Relaxed structures from a DFT study of the aqueous cleavage of the Si-Cl bond of SiH(SiH3)2-Cl (a cluster model of silicon after a halogen's etch) by acid hydrolysis with H3O⁺; 3 further explicit waters

They can include metastable forms and fragments. Learned potentials proposed many of the starting structures.

The reactants' complex (1 Cl, 16 H, 4 O and 3 Si atoms, charge +1, singlet), relaxed in B3LYP-D4 in a continuum of water:
24
pbc="F F F"
Si 0.77 -3.443 -0.248
Si -0.661 -1.671 -0.833
Si -1.588 -0.509 0.984
Cl -2.368 -2.552 -1.774
O 0.342 3.04 1.966
O 1.795 -0.364 0.088
O -0.95 2.13 -1.951
O 1.041 2.09 -0.319
H 1.972 -3.45 -1.12
H 0.054 -4.736 -0.404
H 1.198 -3.304 1.167
H -0.108 -0.797 -1.89
H -2.428 -1.461 1.756
H -2.45 0.596 0.486
H -0.545 0.053 1.877
H -0.054 3.925 1.912
H 2.588 -0.582 -0.429
H -0.337 2.484 2.383
H 0.738 2.475 0.581
H 2.051 -0.501 1.015
H -0.856 1.43 -2.618
H -1.795 1.939 -1.51
H 1.354 1.134 -0.163
H 0.238 2.077 -0.956

The products' complex (1 Cl, 16 H, 4 O and 3 Si atoms, charge +1, singlet), relaxed in B3LYP-D4 in a continuum of water:
24
pbc="F F F"
Si 0.167 -2.299 0.232
Si -1.2 -0.971 -1.151
Si -3.155 -0.342 -0.004
Cl -1.237 2.913 -0.313
O 2.502 0.804 0.973
O 0.176 1.549 1.831
O 2.165 0.583 -1.598
O -0.324 0.386 -1.666
H 1.465 -2.605 -0.427
H -0.533 -3.575 0.536
H 0.44 -1.586 1.508
H -1.557 -1.733 -2.377
H -3.987 0.609 -0.784
H -3.937 -1.589 0.218
H -2.826 0.246 1.318
H 2.374 0.644 -0.604
H 3.189 1.449 1.219
H 2.77 -0.035 1.389
H 1.094 1.246 1.494
H -0.332 0.753 2.081
H 2.593 -0.221 -1.948
H 1.118 0.472 -1.68
H -0.632 1.27 -1.313
H -0.335 2.033 1.065
